Relaxed surfaces of TiHf3TcGe7F32 (Cm)

Miller indices refer to the conventional cell with roughly a = 9.9 Å, b = 14.4 Å, c = 9.5 Å, beta = 105.6°. A slab's termination, or an adsorbate's site, needn't be the most stable one. Unless it was free, the lattice is the bulk crystal's, which may come from another functional.

A (100) slab (96 F, 21 Ge, 9 Hf, 3 Tc and 3 Ti atoms, net moment 15 μB), relaxed in r2SCAN+rVV10 with the first 44 atoms held:
132
Lattice="9.5765 0 0 0 14.4257 0 0 0 27.7386" pbc="T T F"
Ge 7.152 3.404 12.293
Ge 2.451 7.213 12.259
Ge 7.152 11.021 12.293
F 0.04 0 12.418
F 9.404 7.213 12.392
Ge 2.67 0 12.464
F 2.916 5.037 12.454
F 6.994 5.965 12.517
F 6.994 8.461 12.517
F 2.916 9.389 12.454
F 7.234 1.424 12.607
F 5.222 3.269 12.604
F 5.222 11.156 12.604
F 7.234 13.002 12.607
F 2.594 2.208 12.783
F 2.594 12.218 12.783
F 4.441 7.213 12.982
F 4.44 0 13.093
F 0.027 3.659 13.256
F 0.027 10.767 13.256
Ti 8.007 7.213 13.503
Hf 8.23 0 13.764
Hf 3.511 3.648 13.763
Hf 3.511 10.778 13.763
F 2.092 7.213 14.014
F 7.25 3.546 14.181
F 7.25 10.88 14.181
F 2.294 0 14.304
F 4.691 5.057 14.633
F 8.695 5.853 14.563
F 8.695 8.573 14.563
F 4.691 9.369 14.633
F 9.03 1.472 14.804
F 6.432 7.213 14.774
F 9.03 12.954 14.804
F 6.556 0 14.861
F 4.218 2.274 15.04
Ge 9.177 3.766 15
F 2.059 4.074 14.979
Ge 4.546 7.213 14.974
F 2.059 10.352 14.979
Ge 9.177 10.66 15
F 4.218 12.152 15.04
Tc 4.397 0 15.48
F 1.104 0 7.409
Ge 3.988 0 7.439
Ge 8.516 3.834 7.503
Ge 8.516 10.592 7.503
F 1.383 7.213 7.621
F 4.336 2.162 7.699
Ge 4.047 7.213 7.688
F 4.336 12.264 7.699
F 8.382 1.337 7.775
F 6.578 3.916 7.829
F 6.578 10.509 7.829
F 8.382 13.089 7.775
F 8.6 5.751 7.915
F 8.6 8.675 7.915
F 4.02 5.004 7.992
F 4.02 9.422 7.992
F 5.805 0 8.311
F 5.81 7.213 8.311
F 1.366 3.512 8.428
F 1.366 10.914 8.428
Ti 9.329 0 8.553
Hf 4.885 3.555 9.006
Hf 0.052 7.213 9.022
Hf 4.885 10.87 9.006
F 3.401 0 9.121
F 8.606 3.59 9.365
F 8.606 10.836 9.365
F 3.663 7.213 9.524
F 0.579 1.311 9.72
F 0.579 13.115 9.72
F 6.068 2.189 9.938
F 6.068 12.236 9.938
F 7.828 0 9.988
F 0.847 5.769 10.072
F 7.935 7.213 10.12
F 0.847 8.657 10.072
Ge 5.964 0 10.224
F 3.415 3.109 10.2
Ge 0.956 3.264 10.158
Ge 0.956 11.161 10.158
F 3.415 11.317 10.2
F 5.567 4.937 10.305
F 5.567 9.489 10.305
Tc 5.785 7.213 10.657
Ge 1.017 0 17.015
Ge 1.097 7.213 17.005
Ge 5.737 3.85 17.052
Ge 5.737 10.576 17.052
F 8.053 0 17.183
F 8.158 7.213 17.241
F 5.641 1.26 17.285
F 1.442 2.191 17.27
F 1.442 12.235 17.27
F 5.641 13.166 17.285
F 3.836 3.934 17.381
F 3.836 10.492 17.381
F 1.247 5.026 17.514
F 5.762 5.808 17.516
F 2.952 7.213 17.517
F 5.762 8.618 17.516
F 1.247 9.4 17.514
F 3.066 0 17.754
F 8.238 3.557 18.11
F 8.238 10.868 18.11
Ti 6.622 0 18.254
Hf 2.104 3.57 18.541
Hf 2.104 10.856 18.541
Hf 6.823 7.213 18.634
F 0.721 0 18.785
F 0.836 7.213 18.882
F 5.867 3.629 18.973
F 5.867 10.797 18.973
F 3.273 2.133 19.345
F 3.273 12.293 19.345
F 7.31 1.347 19.358
F 7.31 13.078 19.358
F 5.054 0 19.526
Ge 3.153 0 19.692
F 7.601 5.739 19.669
Tc 2.952 7.213 19.747
F 7.601 8.687 19.669
Ge 7.694 3.414 19.804
F 2.889 5.001 19.761
F 5.173 7.213 19.83
F 2.889 9.425 19.761
Ge 7.694 11.012 19.804
F 0.721 3.276 19.854
F 0.721 11.15 19.854

A (010) slab (64 F, 14 Ge, 6 Hf, 2 Tc and 2 Ti atoms, net moment 10 μB), relaxed in r2SCAN+rVV10 with the first 58 atoms held:
88
Lattice="9.5765 0 0 2.758 9.5173 0 0 0 32.3259" pbc="T T F"
F 5.819 0.603 12.557
Ge 4.049 1.232 12.557
F 1.419 1.278 12.557
Ge 7.304 3.48 12.557
F 9.19 3.681 12.557
F 4.85 4.441 12.557
Ti 10.765 4.951 12.557
F 7.199 5.472 12.557
F 2.585 6.062 12.557
Ge 5.209 6.196 12.557
Tc 8.534 7.733 12.557
F 10.693 8.352 12.557
F 6.431 8.909 12.557
Hf 2.791 9.449 12.557
F 9.752 5.937 13.804
F 1.877 3.891 13.916
F 8.613 1.088 13.98
F 3.59 8.409 14.028
F 7.449 3.821 14.713
F 5.674 6 14.732
F 3.973 0.912 14.765
F 8.355 8.173 14.83
F 4.817 3.475 15.695
F 6.601 1.091 15.826
Ge 8.531 1.403 15.961
Ge 2.358 3.454 16.004
Hf 6.269 4.692 16.122
F 2.785 5.198 16.11
F 11.387 9.032 16.102
F 1.406 0.439 16.215
F 10.008 4.273 16.224
Hf 7.648 9.45 16.204
Ge 3.737 8.213 16.322
Ge 9.91 6.162 16.365
F 7.98 5.85 16.5
F 6.196 8.234 16.631
F 6.976 3.415 17.496
F 4.295 1.242 17.594
F 5.352 5.671 17.561
F 8.828 8.58 17.613
F 2.211 3.65 18.298
F 9.992 5.847 18.346
F 3.256 8.65 18.409
F 8.373 1.179 18.522
Ti 9.386 0.193 19.769
F 5.82 0.714 19.769
F 1.206 1.303 19.769
Ge 3.83 1.437 19.769
Tc 7.155 2.974 19.769
F 9.314 3.593 19.769
F 5.052 4.15 19.769
Hf 1.412 4.69 19.769
F 7.198 5.361 19.769
F 2.798 6.037 19.769
Ge 5.428 5.991 19.769
Ge 8.683 8.239 19.769
F 10.569 8.439 19.769
F 6.229 9.199 19.769
F 3.781 0.876 7.728
F 8.484 8.37 7.74
F 0.948 0.213 8.787
Ge 3.656 7.965 9.032
Hf 7.357 9.245 9.011
Ge 8.196 0.991 9.129
F 5.652 8.069 9.083
F 11.021 8.712 9.335
F 6.292 0.866 9.529
F 3.899 0.922 10.517
F 7.872 7.89 10.453
F 8.623 1.073 11.097
F 3.639 8.372 11.06
F 1.799 3.926 11.243
F 9.736 5.987 11.39
F 8.357 1.228 20.936
F 3.178 8.685 21.083
F 10.002 5.831 21.229
F 2.26 3.613 21.266
F 5.278 5.681 21.809
F 6.493 3.131 21.873
F 7.671 5.625 22.797
F 9.642 3.953 22.991
F 4.273 3.31 23.243
Ge 9.575 5.75 23.197
Ge 2.277 3.206 23.294
Hf 5.978 4.486 23.315
F 2.327 4.972 23.539
F 7.105 3.612 24.586
F 5.16 5.635 24.598

A (001) slab (64 F, 14 Ge, 6 Hf, 2 Tc and 2 Ti atoms, net moment 10 μB), relaxed in r2SCAN+rVV10 with the first 40 atoms held:
88
Lattice="8.7505 0 0 -3.1402 8.1677 0 0 0 31.421" pbc="T T F"
F 7.271 0.049 11.935
F -2.563 6.804 11.935
F 0.864 1.259 12.024
F 3.539 2.637 12.191
F 1.192 4.249 12.191
F 3.698 5.383 12.167
F 6.141 2.678 12.644
F 0.296 6.693 12.644
Ti 5.536 8.059 13.182
Hf 2.837 4.13 13.47
F 8.023 1.343 14.139
F -1.626 7.97 14.139
F 4.711 6.859 14.215
F 1.886 2.746 14.427
F 4.49 3.937 14.527
F 2.064 5.604 14.527
F 5.361 1.342 14.648
F -0.671 5.485 14.648
Ge 6.464 2.76 14.723
Ge 0.256 7.024 14.723
Ge 4.225 6.151 16.698
F 5.236 7.623 16.842
F 3.503 1.2 16.981
Ge 1.497 2.179 16.965
F -0.137 3.7 16.981
F 6.32 2.005 17.079
F 2.557 3.723 17.117
F -0.397 6.618 17.079
F 6.052 4.967 17.199
F 2.465 7.431 17.199
Hf 5.078 0.95 18.135
Hf -0.936 5.08 18.135
F 1.56 2.272 18.84
F 4.305 6.268 18.81
F 4.528 2.577 19.169
F 0.78 5.151 19.169
F 6.526 0.571 19.51
F 7.227 3.556 19.455
F -1.81 6.296 19.51
F 0.726 8.022 19.455
Ge 0.191 0.278 7.514
Ge 3.146 4.58 7.586
F 1.202 1.75 7.724
F 5.048 3.488 7.765
F 1.444 5.964 7.765
F 4.281 0.666 7.914
F -0.915 4.235 7.914
F 7.177 1.482 8.015
F 4.195 6.107 7.986
F -1.192 7.23 8.015
Hf 6.62 3.182 8.92
Hf 0.594 7.321 8.92
F 3.045 4.433 9.413
F 0.196 0.286 9.536
F 6.015 4.744 10.035
F 2.27 7.316 10.035
F 2.834 0.347 10.32
Ge 1.3 1.892 10.277
F 5.394 2.043 10.254
F -0.693 2.77 10.32
F -0.028 5.768 10.254
Tc 4.383 6.38 10.28
Ge 5.024 1.281 11.984
Ge -0.607 5.149 11.984
Tc 2.86 4.164 19.449
Ge 5.369 7.817 19.441
F 4.672 4.592 21.109
F 2.61 6.009 21.109
Ge 6.646 2.896 21.18
Ge 0.318 7.242 21.18
F 4.966 7.229 21.193
F 2.037 0.438 21.366
F -0.322 2.058 21.366
F 2.183 3.178 21.361
F 4.624 0.485 21.88
F -1.207 4.49 21.88
Ti 4.015 5.845 22.354
Hf 1.324 1.927 22.678
F 5.647 5.764 23.269
F 3.353 7.339 23.269
F 3.227 4.697 23.423
F 0.381 0.555 23.618
F 3.001 1.71 23.691
F 0.519 3.415 23.691
Ge 4.924 0.529 23.844
Ge -1.273 4.786 23.844
F 6.543 3.26 23.863
F 0.695 7.277 23.863

A (20-1) slab (96 F, 21 Ge, 9 Hf, 3 Tc and 3 Ti atoms, net moment 15 μB), relaxed in r2SCAN+rVV10 with the first 64 atoms held:
132
Lattice="11.9108 0 0 -3.1751 11.4799 0 0 0 30.6255" pbc="T T F"
F 1.975 4.851 11.889
F 4.587 8.283 11.889
F 6.738 3.936 12.308
Ge 3.318 6.539 12.257
F -0.961 9.795 12.393
F 0.127 2.761 12.478
F 6.109 10.622 12.478
F 1.245 8.116 12.658
Tc 10.96 0.723 12.769
F 9.043 2.182 12.808
F 4.849 0.776 13.04
F 9.28 6.6 13.04
Ge 2.93 2.556 13.437
Ge 7.053 7.974 13.437
F -0.293 5.342 13.51
F 3.509 10.338 13.51
F 1.361 0.532 13.71
F 4.312 3.994 13.668
F 6.036 6.259 13.668
F 8.585 10.026 13.71
Ti -1.479 10.189 14.055
Hf 6.322 4.253 14.168
F -1.405 8.424 14.626
F 0.242 10.589 14.626
F 6.397 2.347 14.666
F 1.808 3.579 14.676
F 8.179 4.689 14.666
F 5.768 8.783 14.676
Ge 5.187 0.385 14.763
Ge 9.748 6.378 14.763
F 3.667 1.818 15.021
F 7.961 7.461 15.021
F 10.944 0.735 15.395
F 3.445 6.442 15.491
F -0.909 3.426 15.703
F 5.192 11.443 15.703
Ge 9.286 1.997 15.768
Ge 1.976 7.56 15.835
F -2.055 10.628 15.944
F 5.608 4.796 15.958
F 0.714 5.746 16.15
F 3.388 9.26 16.15
Hf 0.865 3.822 16.536
Hf 5.283 9.627 16.536
F 1.171 1.818 16.697
F 7.295 9.866 16.697
Ge 11.813 0.075 17.064
F 0.148 8.951 17.116
F 7.534 3.331 17.201
F 2.693 4.157 17.286
F 5.447 7.776 17.286
F 9.74 1.652 17.466
Tc 4.37 5.739 17.577
F 2.452 7.198 17.616
F 5.865 0.135 17.847
F 10.169 5.792 17.847
Ge 3.637 1.51 18.245
Ge 8.25 7.572 18.245
F 0.093 3.873 18.318
F 5.027 10.358 18.318
F 5.17 3.562 18.518
F 6.681 5.548 18.518
F -2.279 9.009 18.476
F -0.555 11.275 18.476
F 5.393 4.96 7.472
F -1.924 10.528 7.464
F 3.879 1.729 8.122
F 8.103 7.28 8.122
Ge 1.652 2.971 8.559
Ge 6.313 9.096 8.559
F 0.697 1.327 8.938
F 3.135 4.982 8.928
F 4.769 7.13 8.928
F 7.642 10.455 8.938
Ti 4.905 5.331 9.109
Hf -2.206 10.742 9.337
F 5.15 3.48 9.705
F 6.754 5.588 9.705
Ge 4.41 1.613 9.826
F 0.438 3.837 9.842
Ge 8.356 6.799 9.826
F -2.144 8.849 9.823
F 5.154 10.035 9.842
F -0.365 11.187 9.823
F 2.659 2.533 10.15
F 7.003 8.242 10.15
F 10.036 1.427 10.687
F 2.452 7.198 10.671
F -0.154 6.428 10.915
Ge 0.864 8.406 10.914
F 2.499 9.914 10.915
Ge 8.584 2.532 11.012
F 4.505 5.636 11.112
F -2.913 11.28 11.162
F 7.321 0.717 11.288
F 9.996 4.232 11.288
Hf -0.025 4.617 11.72
Hf 4.279 10.274 11.72
Ti 7.007 3.732 18.843
Hf -0.268 9.267 18.948
F 7.098 1.967 19.452
F 2.356 2.288 19.481
F 8.732 4.115 19.452
F -0.19 7.383 19.512
F 7.158 8.599 19.481
F 1.569 9.695 19.512
Ge -1.426 5.41 19.568
Ge 3.141 11.412 19.568
F 4.56 0.98 19.837
F 9.007 6.823 19.837
F 11.603 0.235 20.106
F 4.333 5.767 20.214
F 1.761 4.969 20.542
F 4.416 8.458 20.542
Ge 2.737 6.981 20.581
Ge 10.219 1.287 20.778
F 6.435 4.167 20.756
F -0.95 9.787 20.804
F -0.038 2.768 20.959
F 6.058 10.779 20.959
Hf 1.883 3.147 21.364
Hf 6.205 8.826 21.364
F 3.881 3.456 21.466
F 6.44 6.818 21.466
Ge 5.229 5.085 21.88
F 2.034 1.218 22.01
F 8.104 9.195 22.01
Tc -2.425 10.909 21.984
F 3.162 6.658 22.282
F 10.877 0.787 22.452
F 1.598 3.758 23.133
F 5.539 8.938 23.133
